Relaxed surfaces of KAlSb4 (Pnma)

Miller indices refer to the conventional cell with roughly a = 10.5 Å, b = 4.2 Å, c = 18.1 Å. A slab's termination, or an adsorbate's site, needn't be the most stable one. Unless it was free, the lattice is the bulk crystal's, which may come from another functional.

A (001) slab (8 Al, 8 K and 32 Sb atoms), relaxed in r2SCAN with the first 24 atoms held:
48
Lattice="8.4932 0 0 0 10.5418 0 0 0 33.6568" pbc="T T F"
Al 3.185 8.62 13.242
Al 7.432 8.62 13.242
Sb 1.062 7.071 13.796
Sb 5.308 7.071 13.796
K 1.062 3.383 14.418
K 5.308 3.383 14.418
Sb 3.185 0.35 14.719
Sb 7.432 0.35 14.719
Sb 1.062 10.192 16.528
Sb 5.308 10.192 16.528
K 3.185 7.159 16.828
K 7.432 7.159 16.828
Sb 3.185 3.471 17.451
Sb 7.432 3.471 17.451
Al 1.062 1.922 18.005
Al 5.308 1.922 18.005
Sb 1.062 6.464 19.699
Sb 5.308 6.464 19.699
Sb 3.185 4.561 20.085
Sb 7.432 4.561 20.085
Sb 3.185 9.832 20.21
Sb 7.432 9.832 20.21
Sb 1.062 1.193 20.596
Sb 5.308 1.193 20.596
K 5.308 8.645 8.009
Sb 1.062 1.696 8.18
Sb 5.308 1.688 8.313
Al 3.145 2.766 9.381
Al 7.471 2.766 9.381
Sb 3.146 9.214 10.618
Sb 7.471 9.214 10.618
Sb 1.062 0.698 10.914
Sb 5.308 0.598 11.014
Sb 1.062 6.093 11.129
Sb 5.308 6.096 11.123
Sb 3.182 4.176 11.596
Sb 7.434 4.176 11.596
Al 1.062 7.225 22.268
Al 5.308 7.241 22.31
Sb 3.186 8.771 22.862
Sb 7.43 8.771 22.862
K 3.205 2.001 23.347
K 7.411 2.001 23.347
Sb 1.062 4.875 23.652
Sb 5.308 4.933 23.719
Sb 3.166 4.95 25.563
Sb 7.451 4.95 25.563
K 1.062 7.86 25.742

A (101) slab (8 Al, 8 K and 32 Sb atoms), relaxed in r2SCAN:
48
Lattice="4.2466 0 0 0 20.9434 0 0 0 32.5068" pbc="T T F"
Sb 3.185 3.603 7.865
K 3.185 9.6 8.522
Sb 3.185 13.278 8.831
Sb 1.062 20.451 8.78
Al 3.185 1.169 9.023
K 3.185 17.633 9.352
Sb 1.062 4.141 9.744
Sb 1.062 6.992 9.76
Sb 1.062 14.856 9.869
Sb 1.062 10.977 10.95
Al 3.185 7.306 11.38
Sb 3.185 1.595 11.718
Sb 1.062 20.626 11.719
Al 1.062 13.38 12.102
Sb 3.185 9.759 12.496
Sb 3.185 16.481 13.137
Sb 3.185 5.611 13.461
Sb 3.185 13.712 13.723
K 1.062 2.884 14.292
Al 1.062 19.771 14.382
Sb 1.062 6.969 14.842
Sb 1.062 17.177 14.942
K 1.062 11.067 15.253
Sb 3.185 0.107 15.371
Sb 1.062 5.199 17.136
K 3.185 15.183 17.254
Sb 3.185 9.073 17.565
Sb 3.185 19.28 17.664
Al 3.185 6.478 18.124
K 3.185 2.422 18.215
Sb 1.062 12.537 18.784
Sb 1.062 20.639 19.046
Sb 1.062 9.769 19.369
Sb 1.062 16.491 20.01
Al 3.185 12.87 20.405
Sb 1.062 3.711 20.788
Sb 3.185 5.624 20.788
Al 1.062 18.943 21.127
Sb 3.185 15.273 21.557
Sb 3.185 11.393 22.637
Sb 3.185 19.257 22.747
Sb 3.185 1.165 22.763
K 1.062 8.617 23.155
Al 1.062 4.137 23.484
Sb 3.185 5.798 23.727
Sb 1.062 12.971 23.676
K 1.062 16.65 23.984
Sb 1.062 1.703 24.642

A (001) slab (4 Al, 4 K and 16 Sb atoms), relaxed in r2SCAN with the first 12 atoms held:
24
Lattice="4.2466 0 0 0 10.5418 0 0 0 33.0343" pbc="T T F"
Al 3.185 8.62 12.62
Sb 1.062 7.071 13.173
K 1.062 3.383 13.796
Sb 3.185 0.35 14.096
Sb 1.062 10.192 15.906
K 3.185 7.159 16.206
Sb 3.185 3.471 16.828
Al 1.062 1.922 17.382
Sb 1.062 6.464 19.076
Sb 3.185 4.561 19.463
Sb 3.185 9.832 19.588
Sb 1.062 1.193 19.974
Sb 1.062 1.652 7.704
Al 3.185 2.841 8.713
Sb 3.185 9.25 9.973
Sb 1.062 0.6 10.435
Sb 1.062 6.025 10.529
Sb 3.185 4.146 11.017
Al 1.062 7.186 21.67
Sb 3.185 8.763 22.237
K 3.185 2.078 22.71
Sb 1.062 4.877 23.079
Sb 3.185 5.02 25.01
K 1.062 7.872 25.037

A (103) slab (8 Al, 8 K and 32 Sb atoms), relaxed in r2SCAN with the first 24 atoms held:
48
Lattice="4.2466 0 0 0 36.4371 0 0 0 29.4629" pbc="T T F"
Sb 3.185 3.839 12.251
Sb 3.185 28.722 12.44
Sb 1.062 17.385 12.725
K 1.062 21.672 12.748
Sb 3.185 10.731 13.016
Sb 3.185 36.211 13.073
Al 3.185 33.505 13.226
Sb 1.062 12.574 13.626
Sb 1.062 30.182 13.721
Sb 1.062 25.183 14.039
Al 3.185 26.802 14.328
K 3.185 6.731 14.623
K 1.062 2.257 14.84
Al 1.062 18.623 15.135
Sb 3.185 20.242 15.424
Sb 3.185 15.244 15.742
Sb 3.185 32.851 15.837
Al 1.062 11.92 16.237
Sb 1.062 9.214 16.39
Sb 1.062 34.694 16.447
K 3.185 23.753 16.715
Sb 3.185 28.041 16.738
Sb 1.062 16.703 17.022
Sb 1.062 5.149 17.212
Sb 1.062 3.088 8.238
Sb 3.185 1.194 8.341
K 3.185 34.2 9.676
Sb 3.185 11.248 10.121
Sb 3.185 5.999 10.415
Al 1.062 9.713 10.423
Al 1.062 2.799 10.93
Sb 1.062 0.133 11.136
Sb 1.062 7.434 11.746
K 3.185 14.6 11.737
Sb 1.062 32.433 11.99
Sb 3.185 19.199 12.441
Sb 1.062 26.226 17.022
Sb 3.185 12.992 17.472
Sb 3.185 1.554 17.717
K 1.062 30.825 17.726
Sb 3.185 8.855 18.327
Al 3.185 6.189 18.533
Sb 1.062 2.989 19.048
Al 3.185 35.712 19.04
Sb 1.062 34.177 19.342
K 1.062 11.225 19.786
Sb 1.062 7.794 21.122
Sb 3.185 5.9 21.225

A (102) slab (8 Al, 8 K and 32 Sb atoms), relaxed in r2SCAN with the first 26 atoms held:
48
Lattice="4.2466 0 0 0 27.7851 0 0 0 31.0907" pbc="T T F"
Sb 3.185 8.261 12.087
Al 1.062 11.694 12.128
Sb 1.062 18.343 12.288
Sb 3.185 13.23 12.716
Al 3.185 19.878 12.876
Sb 1.062 23.312 12.917
Al 3.185 26.669 13.057
Sb 3.185 1.57 13.416
Sb 3.185 5.718 13.376
Sb 1.062 9.453 13.62
K 3.185 16.434 14.646
Sb 3.185 12.342 15.425
Sb 3.185 20.641 15.476
Sb 3.185 25.535 15.498
K 1.062 3.676 15.62
K 3.185 8.111 16.25
Sb 1.062 14.037 16.372
Sb 1.062 18.931 16.393
Sb 1.062 27.23 16.445
K 1.062 23.138 17.224
Sb 3.185 2.334 18.25
Sb 1.062 6.069 18.494
Sb 1.062 10.217 18.453
Al 1.062 12.902 18.813
Sb 3.185 16.26 18.953
Al 1.062 19.694 18.994
K 3.185 8.538 8.43
Sb 3.185 12.735 8.391
Sb 3.185 3.9 8.841
Sb 1.062 5.71 9.346
Sb 1.062 11.198 9.463
K 3.185 0.181 9.713
K 1.062 15.107 10.511
Sb 3.185 22.131 11.393
Sb 1.062 2.283 11.584
Sb 1.062 25.857 11.64
Al 1.062 4.932 11.937
Sb 3.185 21.22 18.943
Sb 1.062 26.144 19.197
Al 3.185 27.681 19.216
Sb 1.062 3.533 19.802
Al 3.185 6.842 19.978
Sb 3.185 13.719 20.242
Sb 3.185 9.503 20.278
Sb 1.062 17.448 20.502
K 1.062 11.61 22.167
Sb 3.185 5.958 22.558
Sb 1.062 7.815 22.851

A (203) slab (12 Al, 12 K and 48 Sb atoms), relaxed in r2SCAN with the first 40 atoms held:
72
Lattice="4.2466 0 0 0 48.064 0 0 0 30.7899" pbc="T T F"
Sb 3.185 9.706 12.018
K 3.185 29.527 12.148
Sb 3.185 2.895 12.378
Al 1.062 13.099 12.549
Sb 3.185 7.005 12.93
Sb 1.062 35.376 13.115
Sb 3.185 42.039 13.172
Sb 3.185 23.524 13.302
Sb 3.185 14.535 13.351
Sb 1.062 10.668 13.705
Sb 1.062 19.656 13.657
Sb 1.062 40.216 13.835
Sb 3.185 46.88 13.893
Sb 1.062 27.186 14.077
Al 3.185 21.092 14.459
Sb 1.062 31.297 14.629
K 1.062 4.664 14.859
Sb 1.062 24.485 14.989
Sb 1.062 0.359 15.072
K 1.062 44.261 15.258
Al 1.062 33.904 15.369
Al 3.185 27.788 15.607
K 3.185 17.431 15.718
Sb 3.185 13.269 15.905
Sb 3.185 37.207 15.987
K 3.185 8.963 16.117
Sb 3.185 30.395 16.347
Al 1.062 40.599 16.518
Sb 3.185 34.506 16.899
Sb 1.062 14.812 17.084
Sb 3.185 21.475 17.141
Sb 3.185 2.96 17.271
Sb 3.185 42.035 17.32
Sb 1.062 47.157 17.626
Sb 1.062 38.168 17.674
Sb 1.062 19.652 17.805
Sb 3.185 26.316 17.862
Sb 1.062 6.622 18.046
Al 3.185 0.528 18.428
Sb 1.062 10.733 18.599
Sb 3.185 5.858 8.181
K 3.185 10.505 8.439
K 3.185 2.042 8.52
Sb 1.062 7.578 8.939
Sb 3.185 14.67 9.012
Sb 3.185 44.073 9.183
Sb 1.062 12.989 9.842
Sb 1.062 47.721 10.139
Sb 1.062 40.134 10.403
Al 3.185 41.707 10.461
Sb 1.062 3.86 10.662
Sb 1.062 44.967 10.906
Al 1.062 6.433 11.391
K 1.062 16.722 11.454
Al 3.185 0.294 11.655
K 3.185 37.883 11.95
Sb 3.185 33.699 12.25
K 1.062 32.147 18.52
Sb 1.062 28 18.707
Sb 1.062 3.95 18.961
K 1.062 23.789 19.03
Al 1.062 13.348 19.324
Al 3.185 7.19 19.613
Sb 3.185 16.681 20.085
Sb 3.185 9.777 20.306
Al 1.062 19.933 20.533
Sb 3.185 21.506 20.569
Sb 3.185 13.936 20.865
Sb 1.062 17.573 21.811
Sb 3.185 5.917 22.028
K 1.062 11.578 22.478
Sb 1.062 7.708 22.597
